Relaxed structures: I-4 ZnAl2Te4(100) on F-43m GaAs(110)

2 cells of ZnAl2Te4(100) on 6 of GaAs(110), with [001] along [001]; the film is strained by −0.2% and −4.5% in the plane and +2.5% along its normal. The learned potential PET-MAD placed the film on the substrate, for up to three pairs of terminations. DFT then relaxed up to 6 Å on each side of the interface, with the rest of the substrate held and the rest of the film rigid, and the same atoms of each slab alone.

The interface (24 Al, 72 As, 72 Ga, 48 Te and 12 Zn atoms), relaxed in r2SCAN+rVV10:
228
Lattice="0 11.2994 0 -11.9848 0 0 0 0 56" pbc="T T F"
As -7.998 1.229 6.69
As -4.003 1.229 6.69
As -0.008 1.229 6.69
As -7.998 6.878 6.69
As -4.003 6.878 6.69
As -0.008 6.878 6.69
Ga -9.995 2.421 7.359
Ga -6 2.421 7.359
Ga -2.005 2.421 7.359
Ga -9.995 8.071 7.359
Ga -6 8.071 7.359
Ga -2.005 8.071 7.359
Ga -7.991 0.015 8.843
Ga -3.996 0.015 8.843
Ga -0.001 0.015 8.843
Ga -7.991 5.665 8.843
Ga -3.996 5.665 8.843
Ga -0.001 5.665 8.843
As -9.99 4.246 8.943
As -5.995 4.246 8.943
As -2 4.246 8.943
As -9.99 9.896 8.943
As -5.995 9.896 8.943
As -2 9.896 8.943
As -7.991 1.387 10.909
As -3.996 1.387 10.909
As -0.001 1.387 10.909
Ga -9.987 2.811 10.941
Ga -5.992 2.811 10.941
Ga -1.998 2.811 10.941
As -7.991 7.037 10.909
As -3.996 7.037 10.909
As -0.001 7.037 10.909
Ga -9.987 8.46 10.941
Ga -5.992 8.46 10.941
Ga -1.998 8.46 10.941
Ga -7.99 0 12.922
Ga -3.995 0 12.922
Ga 0 0 12.922
As -9.987 4.237 12.922
As -5.992 4.237 12.922
As -1.997 4.237 12.922
Ga -7.99 5.65 12.922
Ga -3.995 5.65 12.922
Ga 0 5.65 12.922
As -9.987 9.887 12.922
As -5.992 9.887 12.922
As -1.997 9.887 12.922
As -7.99 1.412 14.92
As -3.995 1.412 14.92
As 0 1.412 14.92
Ga -9.987 2.825 14.92
Ga -5.992 2.825 14.92
Ga -1.997 2.825 14.92
As -7.99 7.062 14.92
As -3.995 7.062 14.92
As 0 7.062 14.92
Ga -9.987 8.475 14.92
Ga -5.992 8.475 14.92
Ga -1.997 8.475 14.92
Ga -7.99 0 16.917
Ga -3.995 0 16.917
Ga 0 0 16.917
As -9.987 4.237 16.917
As -5.992 4.237 16.917
As -1.997 4.237 16.917
Ga -7.99 5.65 16.917
Ga -3.995 5.65 16.917
Ga 0 5.65 16.917
As -9.987 9.887 16.917
As -5.992 9.887 16.917
As -1.997 9.887 16.917
As -7.99 1.412 18.915
As -3.995 1.412 18.915
As 0 1.412 18.915
Ga -9.987 2.825 18.915
Ga -5.992 2.825 18.915
Ga -1.997 2.825 18.915
As -7.99 7.062 18.915
As -3.995 7.062 18.915
As 0 7.062 18.915
Ga -9.987 8.475 18.915
Ga -5.992 8.475 18.915
Ga -1.997 8.475 18.915
Ga -7.99 0 20.912
Ga -3.995 0 20.912
Ga 0 0 20.912
As -9.987 4.237 20.912
As -5.992 4.237 20.912
As -1.997 4.237 20.912
Ga -7.99 5.65 20.912
Ga -3.995 5.65 20.912
Ga 0 5.65 20.912
As -9.987 9.887 20.912
As -5.992 9.887 20.912
As -1.997 9.887 20.912
As -7.99 1.412 22.91
As -3.995 1.412 22.91
As 0 1.412 22.91
Ga -9.987 2.825 22.91
Ga -5.992 2.825 22.91
Ga -1.997 2.825 22.91
As -7.99 7.062 22.91
As -3.995 7.062 22.91
As 0 7.062 22.91
Ga -9.987 8.475 22.91
Ga -5.992 8.475 22.91
Ga -1.997 8.475 22.91
Ga -11.981 11.24 24.845
As -9.981 4.229 24.922
As -5.986 4.246 24.893
As -1.993 4.217 24.939
Ga -11.979 5.656 24.908
Ga -7.997 5.664 24.894
Ga -3.981 5.657 24.895
As -9.983 9.86 24.922
As -5.986 9.887 24.921
As -2 9.855 24.933
Ga -7.993 11.28 24.887
Ga -3.986 11.287 24.93
As -11.935 1.326 26.824
Ga -1.982 2.625 26.828
Ga -5.939 2.702 26.788
As -4.006 7.145 26.838
As -7.961 7.186 26.811
As -7.989 1.382 26.908
Ga -10.002 2.804 26.927
As -0.015 7.141 26.898
As -3.991 1.278 27.033
Ga -9.984 8.564 27.03
Ga -5.962 8.615 27.037
Ga -2.023 8.604 27.077
Ga -11.906 5.278 28.392
Ga -8.201 5.553 28.532
As -6.036 4.309 28.633
Ga -3.922 5.556 28.633
Ga -7.943 10.902 28.58
Ga -0.004 11.075 28.697
As -2.014 4.079 28.81
As -9.969 4.039 29.047
As -5.956 9.711 29.238
As -9.985 9.763 29.206
As -1.951 9.756 29.228
Ga -3.944 11.187 29.173
Te -0.117 1.985 30.597
Te -6.495 2.663 30.614
Te -2.997 6.589 30.804
Te -8.044 6.704 30.922
Al -1.78 4.193 31.364
Al -4.27 1.188 31.481
Al -7.456 4.508 32.197
Zn -10.156 6.847 32.449
Al -10.589 1.587 32.519
Zn -4.466 7.054 32.767
Te -3.107 2.868 33.266
Te -0.115 5.493 33.382
Te -5.963 11.267 33.408
Te -8.858 8.75 33.705
Te -2.835 8.8 33.745
Te -0.045 11.144 33.691
Te -8.994 3.081 33.841
Te -5.892 5.471 34.094
Zn -1.561 1.577 35.117
Zn -7.334 1.428 35.161
Al -1.392 7.092 35.165
Al -4.517 10.078 35.239
Al -7.47 7.179 35.281
Al -10.439 9.972 35.335
Te -11.842 3.025 36.713
Te -5.85 3.025 36.713
Te -9.024 5.639 36.691
Te -3.032 5.639 36.691
Te -6.049 8.673 36.838
Te -0.057 8.673 36.838
Te -8.864 11.286 36.862
Te -2.872 11.286 36.862
Al -10.444 1.497 38.313
Al -4.452 1.497 38.313
Al -7.449 4.332 38.314
Al -1.456 4.332 38.314
Zn -10.445 7.166 38.315
Zn -4.453 7.166 38.315
Te -8.846 8.675 39.792
Te -2.854 8.675 39.792
Te -6.028 11.289 39.77
Te -0.036 11.289 39.77
Te -9.045 3.024 39.917
Te -3.053 3.024 39.917
Te -11.86 5.636 39.941
Te -5.868 5.636 39.941
Zn -7.449 1.516 41.394
Zn -1.457 1.516 41.394
Al -7.448 7.146 41.393
Al -1.455 7.146 41.393
Al -10.445 9.982 41.393
Al -4.452 9.982 41.393
Te -9.024 5.639 42.849
Te -3.032 5.639 42.849
Te -11.842 3.025 42.871
Te -5.85 3.025 42.871
Te -6.049 8.673 42.996
Te -0.057 8.673 42.996
Te -8.864 11.286 43.02
Te -2.872 11.286 43.02
Al -10.453 1.502 44.472
Al -4.461 1.502 44.472
Al -7.456 4.322 44.459
Al -1.463 4.322 44.459
Zn -10.437 7.149 44.46
Zn -4.445 7.149 44.46
Te -8.971 8.733 45.978
Te -2.978 8.733 45.978
Te -11.921 11.218 45.955
Te -5.928 11.218 45.955
Te -9.047 3.033 46.08
Te -3.054 3.033 46.08
Te -11.845 5.597 46.114
Te -5.853 5.597 46.114
Al -7.038 7.609 47.191
Al -1.046 7.609 47.191
Zn -7.85 1.033 47.267
Zn -1.858 1.033 47.267
Al -10.418 10.044 47.84
Al -4.426 10.044 47.84
Te -9.005 0.228 49.333
Te -3.013 0.228 49.333
Te -11.919 8.469 49.26
Te -5.927 8.469 49.26

The strained slab of I-4 ZnAl2Te4(100) alone (24 Al, 48 Te and 12 Zn atoms), relaxed in r2SCAN+rVV10:
84
Lattice="0 11.2994 0 -11.9848 0 0 0 0 32" pbc="T T F"
Te -8.867 5.883 6.512
Te -2.875 5.884 6.512
Te -11.972 2.797 6.597
Te -5.979 2.798 6.596
Al -7.468 4.394 8.006
Al -1.476 4.394 8.006
Zn -10.05 6.663 8.572
Zn -4.058 6.663 8.572
Al -10.831 1.962 8.652
Al -4.839 1.963 8.651
Te -6.025 11.24 9.736
Te -0.034 11.24 9.736
Te -8.834 8.668 9.768
Te -2.842 8.668 9.767
Te -8.899 3.068 9.877
Te -2.907 3.068 9.877
Te -11.955 5.552 9.902
Te -5.963 5.552 9.902
Zn -7.442 1.48 11.397
Zn -1.45 1.48 11.397
Al -7.425 7.138 11.375
Al -1.433 7.138 11.375
Al -10.424 9.958 11.392
Al -4.431 9.958 11.392
Te -9.012 5.623 12.838
Te -3.019 5.623 12.838
Te -11.829 3.009 12.86
Te -5.837 3.009 12.86
Te -6.036 8.657 12.985
Te -0.044 8.657 12.985
Te -8.851 11.27 13.009
Te -2.859 11.27 13.009
Al -10.431 1.48 14.461
Al -4.439 1.48 14.461
Al -7.436 4.316 14.462
Al -1.444 4.316 14.462
Zn -10.433 7.15 14.463
Zn -4.44 7.15 14.463
Te -8.833 8.658 15.94
Te -2.841 8.658 15.94
Te -6.015 11.272 15.918
Te -0.023 11.272 15.918
Te -9.033 3.007 16.065
Te -3.04 3.007 16.065
Te -11.848 5.62 16.089
Te -5.855 5.62 16.089
Zn -7.436 1.5 17.542
Zn -1.444 1.5 17.542
Al -7.435 7.13 17.54
Al -1.443 7.13 17.54
Al -10.432 9.965 17.541
Al -4.44 9.965 17.541
Te -11.829 3.009 19.019
Te -5.837 3.009 19.019
Te -9.012 5.623 18.997
Te -3.019 5.623 18.997
Te -6.036 8.657 19.144
Te -0.044 8.657 19.144
Te -8.851 11.27 19.168
Te -2.859 11.27 19.168
Al -10.44 1.485 20.62
Al -4.448 1.485 20.62
Al -7.443 4.306 20.607
Al -1.451 4.306 20.607
Zn -10.424 7.133 20.608
Zn -4.432 7.133 20.608
Te -8.958 8.717 22.126
Te -2.966 8.717 22.126
Te -11.908 11.202 22.103
Te -5.916 11.202 22.103
Te -9.034 3.017 22.227
Te -3.042 3.017 22.227
Te -11.832 5.581 22.262
Te -5.84 5.581 22.262
Al -7.025 7.592 23.339
Al -1.033 7.592 23.339
Zn -7.838 1.017 23.415
Zn -1.845 1.017 23.415
Al -10.405 10.028 23.988
Al -4.413 10.028 23.988
Te -11.906 8.453 25.407
Te -5.914 8.453 25.407
Te -8.992 0.212 25.48
Te -3 0.212 25.48
